Relaxed structures: amorphous SiO2/HfO2 with an oxide layer of 75% Ce and 25% Nd

Each slab has the added oxide between SiO2 below and HfO2 above. Learned potentials melted, quenched and relaxed it. DFT then relaxed only its middle, for up to 12 steps.

A slab (Ce6Hf24Nd2O111Si24), relaxed in r2SCAN:
167
Lattice="10.5 0 0 0 10.5 0 0 0 30" pbc="T T F"
O 2.996 5.014 5.407
O 5.246 6.572 5.748
O 5.366 3.873 5.808
Si 4.455 5.193 6.11
O 7.318 8.254 6.342
O 0.257 4.085 6.371
O 7.016 1.911 6.547
Si 1.819 4.564 6.474
O 10.146 8.079 6.696
Si 5.887 7.631 6.832
O 3.101 0.407 6.928
O 2.465 3.141 6.996
Si 5.922 2.995 7.068
O 1.563 6.036 7.138
O 4.772 8.794 7.085
Si 8.675 8.676 7.18
O 8.685 10.321 7.229
O 2.119 8.527 7.514
Si 8.118 1.306 7.58
Si 0.922 7.451 7.577
Si 3.167 1.871 7.676
O 9.255 2.443 7.692
Si 3.418 9.474 7.661
O 4.739 2.2 7.824
Si 10.026 3.853 7.825
O 4.248 5.209 7.768
O 6.521 4.073 8.159
O 9.201 5.213 8.225
O 6.17 6.789 8.206
O 8.483 7.932 8.606
Si 5.619 5.339 8.678
O 7.323 1.287 8.995
O 0.644 3.569 8.979
O 2.486 1.594 9.131
Si 9.276 6.598 9.124
O 0.328 7.123 9.07
O 3.622 9.763 9.264
Si 2.631 0.252 10.115
O 5.247 5.201 10.234
Si 7.967 1.866 10.417
O 8.358 3.47 10.389
O 2.67 4.507 10.371
O 1.115 10.244 10.437
Si 1.181 3.869 10.474
O 8.513 6.205 10.475
O 9.31 1.024 10.703
Si 4.088 4.534 11.166
O 0.029 4.804 11.225
Si 8.848 4.749 11.252
Si 10.289 10.4 11.404
O 3.48 0.266 11.495
O 1.393 2.631 11.507
O 6.875 1.775 11.604
O 4.592 3.085 11.707
O 9.464 9.076 11.698
O 5.844 9.176 11.697
O 3.895 5.558 12.398
Nd 7.676 7.919 12.408
Si 4.633 9.968 12.355
Si 5.655 2.189 12.564
O 8.213 5.195 12.637
O 0.373 0.598 12.813
Si 0.655 2.222 12.891
O 9.682 2.872 13.054
O 5.172 0.783 13.245
O 3.903 9.043 13.496
O 6.045 2.979 13.931
Si 3.36 5.569 13.916
Nd 10.029 5.196 14.095
O 1.812 5.87 14.174
O 1.31 2.638 14.326
O 8.98 7.26 14.282
O 6.287 8.333 14.48
O 3.728 4.103 14.564
O 4.145 6.731 14.715
Si 4.69 8.262 14.7
O 8.157 10.402 14.926
Ce 9.466 1.604 15.144
Si 5.125 3.513 15.196
O 9.103 3.698 15.454
Ce 6.274 0.392 15.84
O 5.997 4.686 15.86
Ce 8.372 7.98 16.131
O 4.143 8.857 16.126
O 4.703 2.324 16.232
O 7.561 1.995 16.344
Ce 1.931 3.599 16.499
O 0.612 5.463 16.521
Ce 2.053 7.127 16.521
O 10.27 8.778 16.736
O 0.327 2.041 16.794
Hf 7.653 4.044 16.794
O 3.15 5.404 16.809
O 8.563 5.795 16.974
O 6.763 9.178 16.966
O 6.148 0.607 18.323
O 6.13 3.855 18.427
O 8.909 0.334 18.547
O 3.613 0.457 18.544
O 8.797 3.661 18.509
O 0.831 3.831 18.527
O 6.07 7.052 18.459
O 0.9 7.268 18.452
O 3.468 7.25 18.492
Ce 4.94 9.057 18.46
O 0.923 0.281 18.628
O 3.489 3.676 18.565
Hf 10.044 5.619 18.593
O 8.864 7.492 18.675
Hf 4.833 5.518 18.838
Hf 10.186 9.141 18.843
Hf 10.244 1.964 18.86
Hf 4.863 2.09 18.881
Hf 7.531 0.345 20.029
Hf 2.316 0.274 20.103
Hf 2.172 3.834 20.145
Hf 7.488 3.798 20.132
Hf 2.213 7.299 20.131
Hf 7.441 7.287 20.073
O 6.426 9.091 20.099
O 1.139 2.073 20.343
O 6.339 2.094 20.325
O 1.069 5.58 20.265
O 1.118 8.993 20.326
O 6.29 5.492 20.352
O 8.865 5.525 20.387
O 8.901 2.067 20.527
O 3.642 5.538 20.498
O 3.637 9.056 20.496
O 3.672 2.064 20.57
O 8.904 9.166 20.56
O 2.502 0.327 22.21
O 7.753 0.327 22.199
O 2.503 3.805 22.208
O 7.753 3.804 22.2
O 2.515 7.315 22.205
O 7.766 7.315 22.195
O 5.031 0.317 22.404
O 10.283 0.317 22.405
O 5.032 3.81 22.404
O 10.283 3.81 22.406
O 5.042 7.315 22.393
O 10.293 7.314 22.396
Hf 3.914 2.064 22.696
Hf 9.166 2.063 22.689
Hf 3.927 5.563 22.687
Hf 9.179 5.562 22.682
Hf 3.926 9.065 22.689
Hf 9.179 9.064 22.68
Hf 1.256 0.315 23.796
Hf 6.51 0.316 23.788
Hf 1.258 3.81 23.795
Hf 6.51 3.81 23.788
Hf 1.264 7.312 23.789
Hf 6.516 7.313 23.78
O 7.811 9.067 24.149
O 0.109 2.063 24.219
O 2.552 2.066 24.177
O 5.361 2.065 24.217
O 7.803 2.065 24.168
O 0.119 5.566 24.213
O 2.561 5.563 24.159
O 5.371 5.568 24.209
O 7.811 5.562 24.151
O 0.119 9.06 24.212
O 2.56 9.066 24.161
O 5.372 9.062 24.21

A slab (Ce6Hf24Nd2O111Si24), relaxed in r2SCAN:
167
Lattice="10.5 0 0 0 10.5 0 0 0 30" pbc="T T F"
O 10.183 8.895 5.401
O 0.717 1.18 5.624
O 10.373 3.712 5.75
O 9.416 6.224 5.672
O 7.665 4.291 6.021
O 4.187 0.811 6.119
Si 0.645 10.102 6.096
O 5.076 3.48 6.164
Si 9.2 7.764 6.167
O 7.568 8.087 6.221
O 2.51 2.918 6.301
Si 9.216 4.729 6.326
O 2.205 9.547 6.252
Si 0.905 2.618 6.426
O 4.89 8.663 6.574
Si 3.995 2.358 6.693
O 5.842 6.102 6.731
Si 6.223 4.49 6.769
Si 3.746 9.859 6.792
Si 6.169 7.696 7.029
O 10.27 10.38 7.429
O 9.73 7.758 7.702
O 0.59 2.769 8.046
O 9.373 4.705 7.956
O 4.166 2.169 8.313
O 6.368 3.982 8.297
Si 9.988 9.17 8.443
O 3.679 10.112 8.412
O 6.127 0.39 8.594
O 6.428 7.874 8.653
Si 10.389 3.931 8.968
Si 4.596 0.791 9.075
O 0.977 9.071 9.063
O 8.571 9.499 9.12
O 1.013 4.974 9.489
O 2.606 7.14 9.516
Si 7.198 10.187 9.697
Si 6.374 4.49 9.838
O 4.809 4.628 10.246
O 7.008 5.989 10.204
Si 6.247 7.448 10.189
Si 1.786 8.372 10.233
O 9.807 3.261 10.286
Si 1.721 6.054 10.394
O 4.544 0.715 10.652
O 7.662 0.828 10.731
O 7.11 3.416 10.763
O 6.601 8.977 10.762
O 4.836 7.159 10.974
O 0.787 7.256 11.065
Si 4.322 5.626 11.415
O 2.358 9.26 11.418
O 2.71 5.482 11.53
Si 7.481 2.127 11.661
Si 10.118 3.246 11.882
O 1.103 2.657 12.168
O 8.896 2.35 12.446
O 9.967 4.771 12.446
Nd 4.422 9.792 12.415
O 9.277 8.81 12.671
O 6.37 1.897 12.795
O 4.95 5.263 12.829
O 3.498 1.588 13.302
Ce 0.719 8.869 13.321
Si 1.873 1.829 13.36
O 1.105 0.415 13.482
O 5.871 8.015 13.52
O 7.983 6.248 13.686
Si 9.334 5.381 13.819
Ce 7.734 8.595 14.142
O 2.909 8.801 14.061
Hf 5.248 2.035 14.397
O 0.015 6.42 14.415
O 5.487 0.007 14.684
O 1.659 2.743 14.696
Ce 5.645 6.017 14.675
O 9.191 4.193 14.885
O 5.114 3.938 15.218
O 9.657 9.214 15.216
Si 2.999 8.328 15.623
O 9.56 1.314 15.738
O 4.069 7.138 15.757
O 6.889 2.166 15.933
Si 0.59 6.514 15.948
O 1.421 7.907 15.92
O 7.059 7.306 16.005
O 4.24 1.839 16.327
Si 9.259 10.344 16.309
Hf 8.817 3.004 16.394
O 1.587 5.382 16.505
Ce 2.345 3.191 16.562
O 3.249 9.541 16.684
O 7.668 10.115 16.665
Ce 5.308 10.337 16.888
O 7.318 4.55 16.951
O 9.899 6.445 17.085
Hf 5.754 3.245 17.238
O 0.135 3.548 17.351
O 3.998 4.305 17.593
Hf 7.661 6.444 17.665
O 10.007 10.254 17.762
O 5.762 1.541 18.506
O 2.209 1.919 18.509
O 8.595 2.424 18.526
Hf 0.374 5.14 18.485
O 5.849 6.614 18.714
O 8.305 8.023 18.683
Ce 1.435 10.297 18.834
O 5.808 9.405 18.869
Nd 7.884 0.065 19.081
O 2.222 5.937 19.084
O 8.921 5.23 19.209
O 6.01 4.004 19.317
Hf 4.316 5.325 19.282
O 2.906 9.019 19.508
O 0.361 8.717 19.946
O 0.348 3.708 20.068
Hf 8.829 3.373 20.166
Hf 6.009 7.987 20.309
Hf 5.416 2.383 20.363
Hf 2.068 2.563 20.423
Hf 2.046 7.498 20.405
Hf 9.118 7.613 20.441
O 3.745 3.818 20.48
O 0.737 1.057 20.725
O 7.39 1.803 20.808
O 4.06 6.797 20.794
O 7.627 9.131 20.849
O 3.792 1.283 20.861
O 0.305 6.418 20.877
O 7.384 6.548 20.921
O 2.152 2.536 22.503
O 5.651 2.533 22.503
O 9.157 2.538 22.505
O 2.15 7.785 22.501
O 5.654 7.782 22.499
O 9.162 7.788 22.502
O 2.153 0.008 22.702
O 5.652 0.006 22.697
O 9.154 0.008 22.701
O 2.148 5.258 22.7
O 5.651 5.256 22.696
O 9.152 5.258 22.696
Hf 0.403 1.123 22.989
Hf 3.901 1.122 22.988
Hf 7.401 1.12 22.988
Hf 0.401 6.375 22.985
Hf 3.899 6.37 22.981
Hf 7.4 6.37 22.984
Hf 2.148 3.785 24.088
Hf 5.648 3.784 24.088
Hf 9.151 3.787 24.088
Hf 2.152 9.034 24.088
Hf 5.652 9.032 24.086
Hf 9.155 9.036 24.09
O 0.401 2.494 24.461
O 3.9 2.489 24.461
O 7.397 2.489 24.459
O 0.397 4.936 24.515
O 3.9 4.93 24.509
O 7.4 4.931 24.51
O 0.401 7.742 24.462
O 3.903 7.737 24.455
O 7.402 7.739 24.455
O 0.404 10.184 24.518
O 3.903 10.179 24.513
O 7.4 10.18 24.514

A slab (Ce6Hf24Nd2O111Si24), relaxed in r2SCAN:
167
Lattice="10.5 0 0 0 10.5 0 0 0 29" pbc="T T F"
O 1.71 0.561 5.062
O 2.025 3.406 5.189
O 9.518 6.581 5.441
O 8.828 3.955 5.5
O 2.77 6.049 5.451
O 10.242 9.147 5.535
O 4.935 7.755 5.564
O 2.35 8.626 5.569
Si 1.447 2 5.782
O 10.325 1.927 5.905
Si 1.227 9.735 5.905
O 7.623 1.511 6.01
Si 3.375 7.465 6.02
O 7.717 8.217 6.116
Si 2.111 4.739 6.165
Si 9.323 7.994 6.224
Si 8.882 2.516 6.277
Si 9.522 5.212 6.284
Si 6.15 8.318 6.536
O 5.924 9.937 6.628
O 0.576 4.932 6.664
Si 6.875 0.625 7.176
O 2.175 1.933 7.24
O 3.033 4.495 7.461
O 1.116 10.161 7.494
O 3.365 7.484 7.645
O 8.635 5.38 7.652
O 9.944 7.774 7.73
O 8.842 2.826 7.875
O 5.944 7.46 7.916
O 8.086 10.448 8.021
O 5.98 1.523 8.168
Si 1.67 0.915 8.392
Si 8.258 4.146 8.627
Si 4.543 7.228 8.735
O 6.67 3.954 8.85
Si 3.421 4.412 9.012
O 2.864 0.275 9.258
Si 5.81 2.664 9.289
O 4.279 3.082 9.267
O 0.79 1.815 9.437
O 4.251 5.757 9.382
Si 9.901 7.933 9.389
Si 8.29 10.316 9.616
O 9.671 9.527 9.696
O 4.536 8.31 9.898
O 2.173 4.085 10.023
O 9.066 4.297 10.013
O 0.858 7.649 10.12
O 6.931 9.629 10.187
O 8.762 7.212 10.285
O 8.482 1.16 10.493
Si 1.493 2.711 10.601
O 6.204 2.275 10.801
Si 3.025 0.185 10.859
Si 5.54 9.14 10.862
O 4.595 10.453 11.162
O 2.485 1.671 11.419
O 2.152 9.509 11.532
Si 7.514 1.817 11.624
Si 9.444 4.105 11.554
Si 1.114 8.235 11.645
O 0.441 3.385 11.66
O 5.997 8.141 12.037
O 8.397 3.048 12.221
O 10.223 8.759 12.311
O 9.376 5.373 12.528
Ce 8.4 7.615 12.514
O 1.621 7.123 12.725
O 7.193 0.864 12.846
O 6.103 3.748 13.509
Nd 1.78 4.87 13.508
O 4.104 5.665 13.52
O 5.087 10.019 13.64
Ce 4.747 7.82 14.025
O 7.144 6.601 14.072
Si 6.603 10.465 14.063
O 3.53 3.273 14.246
Si 4.78 4.337 14.217
O 7.579 9.183 14.191
O 2.919 8.867 14.406
Ce 7.991 4.288 14.486
Nd 3.532 0.92 14.74
O 0.14 3.902 14.693
O 9.605 7.706 14.824
Hf 1.132 7.9 14.912
O 6.234 0.721 15.438
O 8.534 2.458 15.419
O 1.732 6.126 15.483
O 1.393 1.238 15.7
O 5.325 4.832 15.68
Hf 7.826 7.608 15.809
O 5.73 8.302 15.932
Hf 10.371 2.526 16.032
O 8.443 5.574 16.139
O 1.346 8.774 16.605
O 3.938 0.327 16.888
O 7.883 9.249 17.133
Hf 5.806 10.092 17.131
O 10.362 3.922 17.619
Ce 1.773 0.011 17.73
O 3.319 3.775 17.786
Ce 5.217 5.118 17.818
Ce 1.657 5.397 17.808
O 10.182 1.42 17.895
O 7.024 3.863 17.913
O 3.485 6.6 17.944
O 7.095 6.655 17.896
O 10.239 6.565 18.024
O 6.916 0.976 18.206
Hf 8.639 5.2 18.211
Hf 8.761 0.007 18.509
O 0.047 9.503 18.732
O 5.382 8.908 18.809
O 2.772 9.523 19.235
Hf 6.823 2.564 19.526
Hf 10.462 2.752 19.538
Hf 3.418 2.809 19.638
Hf 3.562 7.824 19.557
Hf 6.875 7.801 19.569
Hf 10.26 7.797 19.613
O 8.74 3.82 19.714
O 5.16 3.926 19.672
O 1.574 4.046 19.671
O 1.719 1.492 19.869
O 1.65 6.907 19.931
O 8.424 9.048 19.854
O 5.021 1.488 20.036
O 8.611 6.493 20.009
O 8.677 1.343 20.075
O 5.228 6.64 20.081
O 3.391 2.542 21.695
O 6.891 2.549 21.701
O 10.385 2.546 21.689
O 3.399 7.791 21.691
O 6.906 7.797 21.694
O 10.39 7.792 21.686
O 3.398 0.015 21.883
O 6.896 0.019 21.89
O 10.393 0.018 21.879
O 3.396 5.263 21.891
O 6.895 5.27 21.897
O 10.395 5.264 21.887
Hf 1.644 1.131 22.168
Hf 5.146 1.134 22.181
Hf 8.644 1.138 22.174
Hf 1.645 6.377 22.172
Hf 5.146 6.382 22.18
Hf 8.648 6.385 22.176
Hf 3.392 3.792 23.283
Hf 6.893 3.799 23.287
Hf 10.391 3.793 23.279
Hf 3.397 9.044 23.273
Hf 6.901 9.047 23.279
Hf 10.396 9.046 23.269
O 1.636 2.497 23.644
O 1.645 7.749 23.639
O 5.151 7.75 23.649
O 5.139 2.5 23.657
O 8.644 2.504 23.652
O 1.643 4.94 23.706
O 5.14 4.943 23.711
O 8.645 4.947 23.708
O 8.656 7.753 23.651
O 1.647 10.191 23.694
O 5.146 10.191 23.703
O 8.649 10.197 23.701

A slab (Ce6Hf24Nd2O111Si24), relaxed in r2SCAN:
167
Lattice="10.5 0 0 0 10.5 0 0 0 30" pbc="T T F"
O 8.546 9.016 5.391
O 9.991 1.163 5.588
O 8.214 6.169 5.621
O 1.482 3.083 6.017
O 9.409 3.753 6.034
Si 9.007 10.452 6.143
O 6.736 4.058 6.217
Si 7.879 7.685 6.155
O 2.165 5.665 6.3
O 6.249 7.796 6.31
O 7.59 0.715 6.36
Si 10.462 2.546 6.377
Si 8.198 4.75 6.464
O 4.088 3.887 6.637
O 3.49 7.952 6.604
Si 2.477 4.132 6.785
O 5.176 10.099 6.826
Si 4.969 8.501 7.048
Si 2.273 7.023 7.198
O 0.841 7.789 7.247
Si 5.566 3.624 7.265
Si 6.334 0.602 7.378
O 9.816 9.944 7.468
O 5.664 2.043 7.578
O 8.616 7.689 7.592
O 10.492 2.224 7.96
Si 10.016 8.405 7.969
O 8.33 4.993 8.081
O 2.137 4.033 8.369
O 4.992 8.235 8.637
O 6.987 0.029 8.743
O 5.89 4.426 8.664
O 2.608 6.528 8.723
Si 7.31 4.896 9.345
Si 10.108 1.824 9.476
Si 2.288 5.129 9.529
O 10.224 8.401 9.573
O 8.5 1.806 9.672
O 6.97 6.453 9.755
O 0.259 0.42 9.947
Si 7.518 0.594 10.17
Ce 4.365 7.584 10.411
O 0.204 2.915 10.465
O 3.554 4.883 10.547
O 1.002 5.329 10.459
Si 10.054 9.63 10.643
O 7.845 4.279 10.745
O 8.481 9.982 10.841
O 3.158 9.17 11.02
O 6.353 1.129 11.141
O 6.26 8.474 11.132
Si 7.009 7.071 11.269
Si 0.601 4.08 11.465
O 5.722 6.215 11.938
O 4.463 2.728 12.009
Si 3.516 4.026 12.012
O 8.303 6.544 12.053
O 0.161 9.253 12.061
O 1.966 3.624 12.205
Si 8.335 4.872 12.252
O 9.913 4.505 12.426
Si 5.441 1.445 12.462
Si 3.457 9.387 12.599
O 4.515 0.097 12.788
O 4.009 7.825 12.943
O 3.873 5.112 13.164
Si 4.849 6.432 13.32
O 7.517 4.405 13.504
O 2.222 9.78 13.508
Si 0.613 9.503 13.61
O 6.156 1.724 13.841
O 10.421 0.214 14.385
O 0.425 8.09 14.38
O 6.504 9.158 14.449
O 5.649 6.357 14.653
O 1.013 3.74 15.068
Nd 6.141 3.799 15.289
Ce 5.32 10.324 15.415
O 3.821 8.608 15.788
O 9.6 6.479 15.935
Si 10.375 7.913 15.918
O 4.475 2.067 15.967
Nd 7.301 7.403 16.033
O 8.496 2.474 16.052
O 3.994 4.9 16.112
Ce 10.018 4.233 16.248
O 9.157 8.969 16.203
Ce 9.541 0.676 16.351
Ce 2.765 3.275 16.477
Ce 3.238 6.966 16.736
O 6.911 5.23 16.898
O 1.096 8.324 16.905
O 0.748 1.979 16.985
O 6.306 9.188 17.01
O 1.447 5.287 17.113
O 4.918 7.07 18.432
O 10.194 0.084 18.572
O 5.013 3.538 18.653
O 10.216 3.788 18.652
O 7.479 7.219 18.732
O 2.195 0.113 18.82
O 4.988 0.241 18.778
O 7.527 0.269 18.766
O 2.309 3.454 18.788
O 2.337 7.139 18.847
O 10.293 7.066 18.838
O 7.5 3.517 18.876
Hf 6.316 5.299 18.864
Hf 0.951 8.853 19.037
Hf 6.226 8.977 18.997
Hf 0.967 1.808 19.066
Hf 6.189 1.889 19.242
Hf 0.962 5.408 19.152
Hf 3.591 0.12 20.294
Hf 8.853 0.125 20.287
Hf 3.68 3.618 20.299
Hf 8.883 3.664 20.31
Hf 3.725 7.095 20.312
Hf 8.847 7.13 20.282
O 9.99 1.88 20.434
O 4.808 5.373 20.399
O 4.76 8.835 20.432
O 10.006 8.916 20.481
O 10.006 5.367 20.634
O 4.769 1.901 20.666
O 2.282 5.333 20.73
O 7.49 5.404 20.65
O 2.228 8.864 20.726
O 7.488 8.934 20.712
O 2.239 1.849 20.752
O 7.485 1.847 20.819
O 3.389 0.119 22.414
O 8.642 0.121 22.423
O 3.388 3.623 22.416
O 8.639 3.624 22.423
O 3.39 7.121 22.415
O 8.641 7.12 22.422
O 0.862 0.126 22.614
O 6.114 0.128 22.614
O 0.86 3.626 22.611
O 6.113 3.627 22.614
O 0.863 7.125 22.613
O 6.114 7.127 22.616
Hf 1.976 1.877 22.899
Hf 7.228 1.877 22.906
Hf 1.977 5.376 22.899
Hf 7.229 5.377 22.908
Hf 1.978 8.876 22.9
Hf 7.229 8.877 22.907
Hf 4.641 0.125 24
Hf 9.894 0.125 24.006
Hf 4.641 3.626 24
Hf 9.894 3.625 24.005
Hf 4.641 7.126 24.001
Hf 9.893 7.125 24.005
O 0.539 1.877 24.427
O 3.346 1.874 24.37
O 5.787 1.876 24.427
O 8.598 1.877 24.379
O 0.541 5.375 24.426
O 3.348 5.377 24.371
O 5.788 5.375 24.428
O 8.599 5.377 24.381
O 0.54 8.877 24.426
O 3.348 8.873 24.372
O 5.788 8.878 24.427
O 8.6 8.873 24.38

A slab (Ce6Hf24Nd2O111Si24), relaxed in r2SCAN:
167
Lattice="10.5 0 0 0 10.5 0 0 0 30" pbc="T T F"
O 1.194 2.421 5.461
O 9.444 0.815 5.82
O 1.853 4.984 5.843
O 3.773 2.955 5.886
O 1.628 7.661 5.938
O 5.391 8.342 6.095
O 7.312 9.922 6.119
O 5.031 0.62 6.235
Si 2.246 3.444 6.178
O 3.962 6.274 6.165
O 1.341 10.381 6.239
Si 0.433 1.247 6.282
O 9.752 8.802 6.409
Si 2.404 6.354 6.533
O 6.418 5.698 6.666
Si 0.856 8.887 6.677
Si 5.823 9.786 6.708
Si 8.786 10.09 6.672
Si 4.861 2.137 6.793
O 6.269 3.005 6.805
Si 5.295 6.881 6.808
Si 6.443 4.4 7.658
O 0.125 1.775 7.786
O 2.088 3.343 7.777
O 2.34 6.485 8.162
O 4.353 1.982 8.344
O 1.108 8.76 8.274
O 5.719 9.681 8.337
O 8.699 10.322 8.287
O 5.27 7.155 8.41
O 5.158 4.375 8.653
O 7.704 4.504 8.689
Si 0.986 2.712 8.766
Si 1.553 7.498 9.176
Si 5.941 8.342 9.266
O 0.121 3.906 9.413
Si 4.953 2.915 9.457
O 7.549 8.286 9.497
O 6.316 2.158 9.746
Si 8.486 9.623 9.735
O 0.536 6.531 9.941
O 1.618 1.865 9.953
O 2.564 8.212 10.239
Si 7.868 4.286 10.306
Si 0.021 5.111 10.562
O 9.807 9.202 10.565
O 7.705 0.185 10.653
O 3.904 2.974 10.687
O 5.281 8.327 10.722
O 8.424 2.828 10.832
O 8.925 5.399 10.782
O 3.249 0.242 10.941
Si 7.258 1.687 10.979
Si 2.74 1.795 11.108
O 6.468 4.567 11.053
Ce 4.619 5.604 11.31
Si 2.642 9.323 11.414
O 2.828 5.716 11.841
O 0.471 4.781 12.075
Si 10.14 9.125 12.186
O 6.423 1.795 12.332
O 1.282 9.343 12.277
Si 5.325 8.599 12.352
O 2.289 2.15 12.562
O 3.694 8.803 12.572
O 9.818 7.64 12.76
O 5.552 7.094 12.894
O 6.263 9.627 13.022
O 9.411 10.2 13.077
O 4.74 4.67 13.371
Nd 2.309 4.115 13.613
Ce 9.571 5.787 13.749
Ce 6.313 3.061 14.046
O 7.516 5.042 13.954
O 8.184 1.981 14.513
Nd 7.809 10.093 14.579
O 0.029 4.04 14.746
Hf 5.861 6.173 14.69
O 1.598 6.389 14.754
Ce 2.662 8.298 14.761
O 4.417 2.213 15.011
O 3.913 10.003 15.215
O 7.165 7.469 15.419
O 1.064 9.162 15.734
O 5.677 4.482 15.793
O 4.352 7.15 15.754
Si 4.33 0.881 15.924
Hf 9.512 2.683 15.909
O 2.424 4.014 16.01
O 9.669 6.288 15.99
O 10.341 0.957 16.219
O 5.997 0.717 16.345
O 9.013 9.192 16.437
Hf 1.016 5.426 16.562
Si 10.447 9.894 16.654
O 7.78 2.724 16.919
O 3.337 1.235 17.178
Ce 4.165 3.98 17.202
Ce 8.165 7.164 17.346
O 10.345 3.941 17.377
Si 6.804 1.599 17.514
O 2.886 5.914 17.7
Hf 4.518 7.473 17.876
O 5.837 5.835 17.973
O 6.253 8.552 18.186
O 3.214 8.936 18.155
O 0.508 9.827 18.183
O 5.62 2.389 18.296
O 7.627 0.661 18.526
O 0.562 6.148 18.454
Hf 2.475 0.122 18.701
O 8.83 8.338 19.137
O 8.156 5.553 19.17
Hf 9.946 4.617 19.29
O 9.486 2.75 19.496
O 3.999 4.065 19.562
Hf 2.304 5.928 19.754
O 4.213 6.744 19.77
Hf 7.165 9.254 19.839
Hf 6.096 5.609 19.948
O 3.729 0.848 19.951
Hf 0.005 9.101 20.138
Hf 4.871 2.345 20.208
Hf 8.257 1.666 20.395
O 1.201 4.366 20.387
O 1.277 0.081 20.459
O 6.395 0.605 20.647
O 6.586 3.649 20.617
O 6.67 7.424 20.63
O 1.262 7.489 20.581
O 8.931 10.384 20.589
O 5.097 2.116 22.257
O 10.347 2.117 22.255
O 5.096 5.619 22.256
O 10.345 5.619 22.254
O 5.095 9.116 22.254
O 10.346 9.119 22.254
O 2.375 2.11 22.451
O 7.624 2.111 22.452
O 2.374 5.609 22.451
O 7.625 5.609 22.453
O 2.374 9.11 22.451
O 7.624 9.11 22.451
Hf 1.261 0.36 22.74
Hf 6.511 0.359 22.739
Hf 1.262 3.86 22.739
Hf 6.512 3.861 22.741
Hf 1.262 7.36 22.737
Hf 6.511 7.36 22.739
Hf 3.847 2.109 23.841
Hf 9.098 2.111 23.841
Hf 3.846 5.609 23.84
Hf 9.098 5.61 23.839
Hf 3.847 9.108 23.839
Hf 9.097 9.11 23.84
O 5.143 0.362 24.212
O 10.393 0.365 24.213
O 5.142 3.864 24.212
O 10.393 3.865 24.21
O 5.142 7.364 24.212
O 10.393 7.365 24.21
O 2.702 0.359 24.265
O 7.952 0.36 24.264
O 2.701 3.859 24.266
O 7.952 3.86 24.268
O 2.702 7.358 24.264
O 7.953 7.36 24.265
